Relaxed surfaces of Cr2Al5V5O18 (P-3)

Miller indices refer to the conventional cell with roughly a = 4.9 Å, c = 27.0 Å. A slab's termination, or an adsorbate's site, needn't be the most stable one. Unless it was free, the lattice is the bulk crystal's, which may come from another functional.

A (01-14) slab (30 Al, 12 Cr, 108 O and 30 V atoms), relaxed in r2SCAN:
180
Lattice="4.8935 0 0 0 31.9288 0 0 0 24.0933" pbc="T T F"
O 3.141 4.87 7.253
O 4.01 7.617 7.322
O 3.091 10.392 7.361
O 3.111 15.612 7.418
O 3.161 20.961 7.377
O 3.943 23.566 7.445
O 3.117 26.343 7.442
O 3.101 31.545 7.445
O 4.02 2.165 7.485
O 3.961 12.927 7.512
O 4.016 18.179 7.472
O 3.953 28.868 7.56
V 2.487 6.637 7.691
V 4.664 9.408 7.721
V 4.667 3.958 7.776
V 4.675 19.961 7.755
V 4.652 25.349 7.808
Al 2.522 1.31 7.935
Al 2.459 12.063 7.938
Cr 4.701 14.669 7.86
Al 2.53 17.296 7.917
Al 2.483 22.624 7.896
Cr 4.693 30.611 7.894
Al 2.449 28.015 7.988
O 1.482 2.792 8.336
O 0.82 5.589 8.332
O 1.405 8.189 8.325
O 1.482 18.758 8.327
O 0.931 21.559 8.259
O 1.486 24.149 8.253
O 0.915 0.293 8.443
O 0.867 10.997 8.37
O 1.406 13.503 8.393
O 0.916 16.275 8.423
O 0.871 26.953 8.401
O 1.396 29.451 8.439
V 2.414 4.363 9.056
Al 4.849 7.071 9.065
V 2.375 9.696 9.051
Al 4.834 12.407 9.147
V 2.412 20.296 9.109
V 4.868 23.037 9.109
V 2.361 25.666 9.13
Al 4.865 1.715 9.167
Cr 2.38 15.079 9.16
Al 4.877 17.706 9.157
Al 4.827 28.356 9.201
Cr 2.374 31.026 9.19
O 3.219 6.214 9.495
O 4.112 8.807 9.507
O 3.212 0.906 9.617
O 4.188 3.487 9.628
O 3.193 11.597 9.588
O 4.126 14.247 9.64
O 3.217 16.892 9.602
O 4.215 19.477 9.633
O 3.103 22.166 9.589
O 4.134 24.863 9.667
O 3.168 27.566 9.654
O 4.12 30.196 9.676
O 0.691 7.083 10.787
O 0.734 1.787 10.871
O 1.695 4.384 10.935
O 1.719 9.756 10.942
O 0.657 12.509 10.866
O 0.732 17.758 10.878
O 0.708 23.141 10.936
O 0.643 28.467 10.93
O 1.617 15.078 11.012
O 1.675 20.355 10.984
O 1.593 25.734 10.953
O 1.611 31.028 11.043
Al 0.045 3.583 11.298
V 2.464 6.254 11.33
V 0.039 8.913 11.3
Al 4.868 14.292 11.349
Al 0.036 19.545 11.323
Al 4.877 24.899 11.341
Cr 2.432 0.913 11.395
V 2.442 11.641 11.39
Cr 2.434 16.884 11.385
V 2.452 22.224 11.411
Al 4.859 30.248 11.385
V 2.415 27.588 11.451
O 3.424 2.499 12.033
O 4.002 5.012 11.995
O 3.342 7.826 12.019
O 3.92 15.716 12.049
O 3.42 18.463 12.044
O 3.993 20.963 12.038
O 3.395 23.784 12.042
O 3.945 10.395 12.051
O 3.346 13.216 12.055
O 3.998 26.353 12.074
O 3.338 29.167 12.098
O 3.916 31.68 12.06
V 0.031 6.591 12.642
Cr 0.014 1.337 12.698
Al 2.481 3.931 12.708
V 4.888 11.955 12.682
Cr 0.012 17.295 12.708
Al 2.472 19.887 12.744
V 0.005 22.538 12.703
Al 2.463 9.28 12.752
Al 2.411 14.634 12.77
V 2.408 25.266 12.793
V 4.876 27.925 12.763
Al 2.402 30.596 12.795
O 0.836 3.151 13.05
O 0.854 8.445 13.14
O 0.771 13.824 13.109
O 0.829 19.101 13.081
O 1.713 0.463 13.222
O 1.804 5.712 13.163
O 1.738 11.039 13.157
O 1.714 16.421 13.215
O 1.79 21.67 13.226
O 0.728 24.423 13.151
O 0.751 29.795 13.158
O 1.755 27.096 13.306
O 3.219 3.983 14.417
O 4.172 6.613 14.439
O 3.206 9.316 14.426
O 4.128 1.345 14.476
O 4.237 12.013 14.504
O 3.124 14.702 14.46
O 4.123 17.287 14.491
O 3.213 19.932 14.453
O 4.146 22.582 14.505
O 3.152 30.692 14.465
O 3.228 25.372 14.586
O 4.121 27.965 14.598
Al 2.475 0.535 14.926
Cr 0.072 3.153 14.903
Al 2.513 5.823 14.892
Al 2.463 16.473 14.936
Cr 0.066 19.1 14.933
Al 2.505 21.772 14.946
V 0.086 8.513 14.963
V 2.472 11.142 14.984
V 0.035 13.883 14.984
V 0.071 24.483 15.042
Al 2.491 27.108 15.028
V 0.032 29.816 15.038
O 1.532 1.958 15.65
O 1.051 4.728 15.654
O 1.575 7.226 15.692
O 1.53 17.904 15.67
O 1.04 20.676 15.7
O 1.58 23.182 15.723
O 0.961 10.03 15.84
O 1.516 12.62 15.834
O 0.964 15.421 15.766
O 1.041 25.99 15.768
O 1.626 28.59 15.761
O 0.965 31.387 15.758
Al 4.891 6.164 16.105
Al 4.818 0.94 16.158
Cr 2.647 3.568 16.199
Al 4.857 11.555 16.197
Al 4.81 16.883 16.176
Cr 2.639 19.51 16.233
Al 4.881 22.116 16.154
V 2.688 8.83 16.285
V 2.664 14.218 16.337
V 2.673 30.221 16.317
V 2.676 24.77 16.372
V 4.853 27.542 16.402
O 3.387 5.311 16.533
O 3.32 0.085 16.608
O 4.239 2.634 16.648
O 3.397 10.613 16.648
O 3.324 16 16.621
O 3.379 21.252 16.581
O 4.223 7.836 16.651
O 4.179 13.218 16.716
O 4.229 18.567 16.675
O 4.249 23.787 16.732
O 3.33 26.562 16.771
O 4.199 29.309 16.84

A (0001) slab (10 Al, 4 Cr, 36 O and 10 V atoms, net moment 4 μB), relaxed in r2SCAN with the first 40 atoms held:
60
Lattice="4.8935 0 0 -2.4468 4.2379 0 0 0 41.1359" pbc="T T F"
Cr 0 2.825 11.704
O 3.232 0.141 12.659
O 0.953 1.368 12.659
O 3.155 2.729 12.659
Al 0 0 13.493
Al 2.447 1.413 13.967
O 1.496 0.052 14.794
O 4.101 1.269 14.794
O 1.744 2.917 14.794
V 0 2.825 15.737
V 0 0 16.219
O 0.824 1.533 17.141
O -1.531 2.758 17.141
O 0.707 4.185 17.141
Al 2.447 1.413 18.04
V 0 2.825 18.517
O 1.695 0.155 19.364
O 3.911 1.391 19.364
O 1.734 2.692 19.364
V 0 0 20.332
V 2.447 1.413 20.803
O 0.691 1.332 21.743
O -1.639 2.973 21.743
O 0.948 4.171 21.743
Al 0 2.825 22.584
Al 0 0 23.048
O -0.71 1.508 23.886
O 1.496 2.869 23.886
O -0.786 4.099 23.886
Cr 2.447 1.413 24.841
Cr 0 2.825 25.234
O 3.233 0.139 26.189
O 0.951 1.368 26.189
O 3.156 2.73 26.189
Al 0 0 27.027
Al 2.447 1.413 27.49
O 1.499 0.067 28.331
O 4.086 1.265 28.331
O 1.755 2.906 28.331
V 0 2.825 29.272
V 2.447 1.413 7.731
O 0.708 1.376 8.228
O -1.609 2.937 8.228
O 0.902 4.163 8.228
Al 0 2.825 9.116
Al 0 0 9.392
O -0.706 1.494 10.353
O 1.506 2.88 10.353
O -0.8 4.102 10.353
Cr 2.447 1.413 11.311
V 0 0 29.746
O 0.754 1.545 30.711
O -1.486 2.812 30.711
O 0.732 4.118 30.711
V 2.447 1.413 31.759
Al 0 2.825 31.932
O -0.833 1.496 32.919
O 1.568 2.768 32.919
O -0.735 4.212 32.919
V 0 0 33.436

A (01-13) slab (30 Al, 12 Cr, 108 O and 30 V atoms), relaxed in r2SCAN with the first 71 atoms held:
180
Lattice="4.8935 0 0 -2.4468 29.8953 0 0 0 27.3914" pbc="T T F"
O -1.738 27.974 11.375
O -0.71 10.561 11.541
Al 0 14.045 11.57
O 1.531 20.564 11.554
Cr 0 27.069 11.694
O 1.654 0.632 11.788
O 3.233 13.227 11.801
V 2.447 16.677 11.894
O 0.951 23.339 11.943
O 0.707 3.318 11.987
Al 2.447 29.717 12.01
O -0.691 15.792 12.221
V 0 19.347 12.2
O 1.494 25.831 12.226
V 2.447 2.461 12.331
O 1.734 5.965 12.392
O 3.16 18.523 12.44
V 2.447 22.028 12.502
V 0 5.141 12.632
O 0.691 8.697 12.612
O 0.953 28.553 12.607
O -0.707 21.171 12.846
Al 0 24.667 12.822
O 3.942 1.149 12.89
V 2.447 7.811 12.939
O 1.66 11.261 13.032
O -1.654 23.857 13.045
Cr 2.447 27.315 13.139
O 3.362 3.925 13.279
Al 0 10.444 13.262
O 0.71 13.927 13.291
O -0.708 26.41 13.458
Al 0 29.889 13.49
O 3.911 6.519 13.57
Cr 2.447 13.023 13.611
O 1.639 16.49 13.707
O -1.661 29.074 13.717
V 0 2.626 13.814
O 3.395 9.292 13.878
Al 0 15.666 13.93
O 0.751 19.247 13.98
O 1.744 1.733 14.133
Al 2.447 5.311 14.114
O -0.951 11.784 14.144
V 2.447 18.305 14.251
O 1.623 21.845 14.281
O 0.824 4.446 14.387
V 0 7.985 14.418
O 3.398 14.507 14.524
O 0.703 24.557 14.536
Al 0 20.98 14.555
O 1.695 7.044 14.688
Al 2.447 10.625 14.738
O -0.948 16.999 14.791
V 2.447 23.665 14.854
O 0.807 9.801 14.962
O 1.661 27.112 14.951
Cr 0 13.268 15.057
O -1.465 19.772 15.098
Al 0 26.297 15.178
O 0.708 29.776 15.211
O 1.737 12.363 15.377
Al 2.447 15.847 15.406
O -0.916 22.366 15.39
Cr 2.447 28.871 15.529
O 4.101 2.434 15.624
O 0.786 15.029 15.636
V 0 18.48 15.73
Al 2.447 1.624 15.846
O 3.154 5.12 15.822
O -1.496 25.141 15.779
O 1.682 23.608 7.328
O 0.706 26.329 7.644
O -1.091 21.729 7.881
Al 0.159 22.994 7.881
Cr 2.312 25.376 7.98
O 1.626 28.836 8.007
O 3.152 1.605 8.13
Al 0.121 27.962 8.338
O -0.973 24.221 8.403
V 4.686 0.678 8.543
O 4.067 4.295 8.54
O -1.492 26.875 8.731
V 2.528 3.303 8.772
O 3.125 7.006 8.866
V 0.045 20.367 8.878
Al 2.62 22.835 8.854
O 1.485 19.364 8.967
O -0.935 29.338 8.969
V -0.2 6.015 9.146
O 0.987 22.092 9.222
O 0.863 2.176 9.332
O 4.01 9.525 9.274
Cr -0.005 25.646 9.346
O 3.132 12.209 9.513
O 1.44 4.735 9.634
Al 2.512 8.618 9.605
Al 2.465 28.188 9.648
O 1.711 24.709 9.654
Cr -0.162 11.224 9.83
V 2.436 0.896 9.925
O 0.914 7.509 9.95
O -0.827 14.733 9.903
O 0.805 27.348 9.958
O 3.212 17.471 10.127
Al 0.003 3.533 10.237
O 1.453 9.989 10.235
Al 2.552 13.853 10.218
O 1.756 29.856 10.327
V -0.183 16.463 10.411
O -0.909 20.068 10.436
O 3.269 2.659 10.511
V 2.402 6.153 10.518
Al 2.354 19.058 10.531
O 0.942 12.733 10.626
O -1.682 22.779 10.629
O 4.158 5.216 10.873
Al -0.005 8.832 10.867
O 1.506 15.214 10.897
V 0.004 21.831 11.041
O -0.799 25.323 11.123
O 3.253 7.97 11.186
Cr 2.415 11.475 11.177
O 0.947 17.935 11.252
Al 2.448 24.5 11.349
V 2.45 21.165 16.015
O 1.746 17.578 16.097
O -0.919 27.636 16.065
O 4.18 7.816 16.197
V 0.03 4.265 16.264
O 0.678 20.301 16.314
V -0.024 23.842 16.323
O 3.123 10.491 16.438
O 0.981 0.459 16.491
V 2.425 6.884 16.544
O 1.66 22.951 16.735
O 1.523 2.93 16.837
V 0.02 9.606 16.832
O -0.802 13.047 16.808
Al 2.522 26.571 16.79
O 0.863 25.606 16.88
Cr 0.132 29.138 16.92
Al 2.431 12.178 17.122
O 3.164 15.678 17.106
Al -0.072 1.796 17.184
O 1.728 28.183 17.226
O 0.904 5.695 17.277
O 3.304 0.921 17.497
Cr 0.024 14.783 17.465
O -0.83 18.271 17.487
V 2.643 4.437 17.614
O 1.482 8.262 17.552
Al -0.089 7.164 17.825
O 0.94 11.046 17.802
Al 2.432 17.415 17.816
O 3.119 21.023 17.8
O 4.19 3.437 17.903
O 1.494 13.512 18.037
V -0.024 20.053 18.125
O 3.335 6.188 18.158
V 2.648 9.771 18.246
O -1.001 23.539 18.245
Al -0.117 12.425 18.42
O 0.982 16.251 18.432
V -0.06 25.244 18.447
O -1.469 26.267 18.369
O 4.162 8.761 18.532
Al 2.25 22.74 18.488
O 1.488 18.724 18.746
O 3.286 11.51 18.751
Cr 2.595 15.018 18.815
O 0.934 21.441 19.032
O -0.702 14.041 19.131
Al -0.083 17.614 19.07
O 3.313 16.712 19.392
O 1.213 23.994 19.388
V 2.619 20.204 19.519
O -0.728 19.227 19.821
V -0.203 22.76 19.816
O 3.065 21.973 20.176

A (01-13) slab (30 Al, 12 Cr, 108 O and 30 V atoms), relaxed in r2SCAN with the first 71 atoms held:
180
Lattice="4.8935 0 0 -2.4468 29.8953 0 0 0 27.3914" pbc="T T F"
O -1.738 27.974 11.375
O -0.71 10.561 11.541
Al 0 14.045 11.57
O 1.531 20.564 11.554
Cr 0 27.069 11.694
O 1.654 0.632 11.788
O 3.233 13.227 11.801
V 2.447 16.677 11.894
O 0.951 23.339 11.943
O 0.707 3.318 11.987
Al 2.447 29.717 12.01
O -0.691 15.792 12.221
V 0 19.347 12.2
O 1.494 25.831 12.226
V 2.447 2.461 12.331
O 1.734 5.965 12.392
O 3.16 18.523 12.44
V 2.447 22.028 12.502
V 0 5.141 12.632
O 0.691 8.697 12.612
O 0.953 28.553 12.607
O -0.707 21.171 12.846
Al 0 24.667 12.822
O 3.942 1.149 12.89
V 2.447 7.811 12.939
O 1.66 11.261 13.032
O -1.654 23.857 13.045
Cr 2.447 27.315 13.139
O 3.362 3.925 13.279
Al 0 10.444 13.262
O 0.71 13.927 13.291
O -0.708 26.41 13.458
Al 0 29.889 13.49
O 3.911 6.519 13.57
Cr 2.447 13.023 13.611
O 1.639 16.49 13.707
O -1.661 29.074 13.717
V 0 2.626 13.814
O 3.395 9.292 13.878
Al 0 15.666 13.93
O 0.751 19.247 13.98
O 1.744 1.733 14.133
Al 2.447 5.311 14.114
O -0.951 11.784 14.144
V 2.447 18.305 14.251
O 1.623 21.845 14.281
O 0.824 4.446 14.387
V 0 7.985 14.418
O 3.398 14.507 14.524
O 0.703 24.557 14.536
Al 0 20.98 14.555
O 1.695 7.044 14.688
Al 2.447 10.625 14.738
O -0.948 16.999 14.791
V 2.447 23.665 14.854
O 0.807 9.801 14.962
O 1.661 27.112 14.951
Cr 0 13.268 15.057
O -1.465 19.772 15.098
Al 0 26.297 15.178
O 0.708 29.776 15.211
O 1.737 12.363 15.377
Al 2.447 15.847 15.406
O -0.916 22.366 15.39
Cr 2.447 28.871 15.529
O 4.101 2.434 15.624
O 0.786 15.029 15.636
V 0 18.48 15.73
Al 2.447 1.624 15.846
O 3.154 5.12 15.822
O -1.496 25.141 15.779
O 1.681 23.617 7.311
O 0.699 26.34 7.634
O -1.088 21.717 7.926
Al 0.157 23.009 7.863
Cr 2.306 25.396 7.961
O 1.625 28.842 8.006
O 3.156 1.611 8.125
Al 0.119 27.971 8.336
O -0.977 24.228 8.382
V 4.686 0.681 8.542
O 4.068 4.3 8.538
O -1.497 26.881 8.726
V 2.529 3.303 8.771
O 3.125 7.008 8.866
Al 2.609 22.897 8.894
O 1.413 19.465 8.991
V 0.03 20.452 8.958
O -0.937 29.343 8.968
V -0.2 6.015 9.146
O 0.985 22.113 9.207
O 0.865 2.179 9.332
O 4.009 9.527 9.274
Cr -0.011 25.652 9.343
O 3.132 12.21 9.513
O 1.44 4.737 9.633
Al 2.512 8.617 9.605
O 1.708 24.712 9.632
Al 2.464 28.191 9.65
Cr -0.163 11.223 9.83
V 2.439 0.9 9.927
O -0.835 14.737 9.9
O 0.915 7.511 9.95
O 0.802 27.35 9.954
O 3.18 17.477 10.124
Al 0.005 3.534 10.237
O 1.452 9.991 10.235
Al 2.547 13.851 10.22
O 1.755 29.858 10.328
V -0.206 16.463 10.413
O -0.983 20.055 10.393
O 3.271 2.664 10.509
V 2.402 6.153 10.518
O 0.941 12.737 10.624
Al 2.33 19.065 10.587
O -1.728 22.817 10.636
O 4.16 5.219 10.875
Al -0.005 8.831 10.868
O 1.502 15.222 10.893
V -0.002 21.802 11.044
O -0.804 25.335 11.116
O 3.253 7.971 11.187
Cr 2.415 11.474 11.178
O 0.932 17.944 11.242
Al 2.445 24.485 11.355
V 2.449 21.162 16.031
O 1.747 17.572 16.098
O -0.911 27.634 16.077
O 4.18 7.815 16.197
V 0.03 4.265 16.263
O 0.681 20.287 16.325
V -0.021 23.853 16.339
O 3.124 10.491 16.438
O 0.988 0.456 16.493
V 2.426 6.884 16.544
O 1.687 22.909 16.72
O 1.524 2.928 16.838
V 0.021 9.607 16.833
O -0.801 13.046 16.807
Al 2.537 26.556 16.757
O 0.902 25.614 16.9
Cr 0.149 29.137 16.922
Al 2.433 12.18 17.122
O 3.166 15.676 17.106
Al -0.067 1.797 17.183
O 1.75 28.174 17.232
O 0.904 5.695 17.277
O 3.312 0.918 17.499
Cr 0.025 14.786 17.467
O -0.829 18.271 17.492
V 2.645 4.438 17.615
O 1.483 8.262 17.552
Al -0.088 7.165 17.824
O 0.941 11.045 17.802
Al 2.433 17.42 17.818
O 3.121 21.017 17.828
O 4.191 3.437 17.902
O 1.495 13.511 18.037
V -0.023 20.059 18.135
O 3.336 6.188 18.158
V 2.648 9.773 18.245
O -1.006 23.516 18.248
Al -0.115 12.427 18.42
O 0.983 16.252 18.434
V -0.047 25.149 18.401
O -1.409 26.174 18.359
O 4.162 8.76 18.531
Al 2.239 22.72 18.465
O 3.288 11.51 18.751
Cr 2.596 15.02 18.816
O 1.491 18.726 18.756
O 0.927 21.456 19.043
O -0.701 14.04 19.131
Al -0.083 17.618 19.074
O 1.223 24.038 19.326
O 3.314 16.711 19.394
V 2.611 20.209 19.544
O -0.729 19.227 19.828
V -0.227 22.75 19.863
O 3.046 21.963 20.222

A (01-12) slab (30 Al, 12 Cr, 108 O and 30 V atoms), relaxed in r2SCAN:
180
Lattice="4.8935 0 0 0 28.3537 0 0 0 28.4385" pbc="T T F"
O 4.246 8.137 7.169
V 2.572 7.425 7.494
O 1.231 6.045 7.654
O 3.137 10.839 7.972
V 4.699 9.817 8.119
O 3.869 3.664 8.407
O 1.475 8.569 8.42
V 2.445 4.695 8.488
Al 0.139 7.144 8.743
O 1.658 27.384 8.69
O 3.999 13.249 8.756
O 3.391 6.357 8.914
Al 2.496 12.324 8.95
O 3.759 25.48 8.965
O 0.916 11.171 9.126
Al 0.125 26.73 9.159
O 0.694 1.662 9.375
O 3.126 15.856 9.366
V 2.462 9.799 9.532
Cr 4.723 14.851 9.548
Cr 2.295 0.697 9.583
O 1.372 22.976 9.639
O 4.197 8.76 9.688
O 1.437 13.58 9.76
V 4.831 24.005 9.767
Al 4.761 3.227 9.922
O 3.899 27.862 9.864
O 1.543 4.12 10.016
O 4.037 18.294 10.065
Al 2.575 26.443 10.097
Al 4.876 12.348 10.222
Al 2.538 17.362 10.288
O 0.781 6.717 10.434
O 3.239 11.447 10.439
O 0.941 25.626 10.358
O 0.935 16.234 10.51
O 3.332 2.049 10.581
O 3.153 20.993 10.656
V 2.452 5.795 10.763
V 4.666 19.94 10.805
Cr 2.405 14.899 10.915
Cr 4.879 0.827 10.993
O 3.918 4.459 11.126
O 1.489 18.656 11.071
Al 2.225 22.519 11.142
O 1.689 28.149 11.147
O 4.159 13.969 11.157
O 1.769 9.297 11.284
O 3.872 23.472 11.269
V 0.011 8.363 11.415
Al 4.891 17.425 11.587
Al 2.403 3.225 11.657
O 0.769 2.406 11.824
O 3.229 16.522 11.805
O 0.896 21.296 11.802
O 3.19 26.1 11.835
O 3.365 7.105 11.864
O 0.685 11.969 11.899
V 4.858 25.102 12.113
V 0.042 5.768 12.245
V 2.452 11.015 12.198
V 2.422 19.981 12.225
O 1.458 23.777 12.415
O 1.756 4.865 12.501
O 3.959 9.606 12.52
O 4.197 18.995 12.498
O 4.077 0.226 12.703
O 1.634 14.412 12.693
Al 4.889 13.575 12.835
Al 2.435 27.717 12.788
Al 2.459 8.377 12.9
V 4.766 22.499 12.943
O 0.839 7.474 13.044
O 3.376 12.359 13.23
O 3.158 21.56 13.169
O 0.935 26.456 13.184
O 3.172 2.863 13.293
O 0.73 17.02 13.265
Cr 4.889 1.889 13.523
V 0.021 10.976 13.525
Cr 2.436 16.053 13.523
V 2.449 25.097 13.574
O 1.734 9.977 13.728
O 1.475 0.551 13.848
O 3.926 14.76 13.865
O 4.158 24.196 13.869
O 1.652 19.486 14.045
O 4.128 5.34 14.083
Al 0.02 18.625 14.144
Al 2.474 4.484 14.187
Al 2.428 13.53 14.294
Al 4.867 27.671 14.251
O 0.796 12.669 14.393
O 3.213 26.815 14.355
O 0.972 3.25 14.59
O 3.183 7.96 14.569
O 3.415 17.396 14.573
O 0.714 22.179 14.71
Cr 2.453 1.913 14.915
V 4.893 7.058 14.864
Cr 0.012 16.102 14.915
V 2.427 21.179 14.912
O 4.169 0.939 15.145
O 1.718 15.136 15.173
O 3.966 19.796 15.208
O 1.512 5.699 15.254
O 4.183 10.596 15.268
O 1.608 24.681 15.394
V 2.575 9.656 15.495
Al 4.883 23.778 15.538
Al 0.013 4.438 15.65
Al 2.452 18.58 15.603
O 3.264 3.575 15.736
O 0.814 17.743 15.745
O 3.144 13.16 15.94
O 3.382 22.549 15.918
O 0.691 27.29 15.937
O 0.99 8.379 16.023
V 0.025 12.174 16.213
V 4.889 21.14 16.24
V 2.405 26.387 16.193
V 2.483 7.054 16.326
O 1.763 20.186 16.539
O 1.679 1.396 16.614
O 4.151 6.055 16.603
O 1.551 10.859 16.636
O 4.112 15.633 16.633
O 3.976 25.05 16.574
Al 0.045 0.577 16.781
Al 2.451 14.73 16.85
V 2.437 23.793 17.023
O 3.469 8.683 17.169
O 0.679 22.859 17.154
O 0.759 4.006 17.291
Al 0.223 9.636 17.297
O 3.182 18.186 17.281
O 3.424 27.696 17.312
Cr 2.462 2.974 17.445
O 0.958 13.499 17.367
Cr 0.042 17.257 17.522
V 2.675 12.215 17.632
V 4.889 26.36 17.675
O 4.188 11.162 17.782
O 4.009 1.752 17.858
O 1.512 15.921 17.928
O 4.102 20.708 17.999
O 1.667 25.438 18.004
O 1.507 6.529 18.08
Al 4.804 14.793 18.15
Al 2.465 19.807 18.215
Al 4.767 5.713 18.341
O 3.305 13.861 18.372
O 0.904 28.035 18.422
Al 2.58 0.575 18.517
O 3.442 4.293 18.574
V 2.51 8.151 18.671
O 1.011 18.575 18.678
O 1.076 9.179 18.799
O 3.144 23.395 18.75
Cr 0.152 3.105 18.855
Cr 2.618 17.304 18.89
V 4.879 22.356 18.905
O 1.753 2.139 19.063
O 4.215 16.299 19.072
Al 2.322 5.425 19.279
O 1.532 20.985 19.312
O 3.582 6.675 19.473
Al 4.845 19.831 19.488
O 3.95 25.797 19.524
O 0.79 4.772 19.748
O 3.342 18.906 19.682
Al 2.309 25.011 19.695
V 0.003 27.459 19.95
O 3.472 0.137 20.031
O 0.973 23.587 20.017
V 2.643 22.338 20.318
O 4.204 21.316 20.466
O 1.217 26.109 20.784
V 4.769 24.73 20.944
O 3.095 24.018 21.269
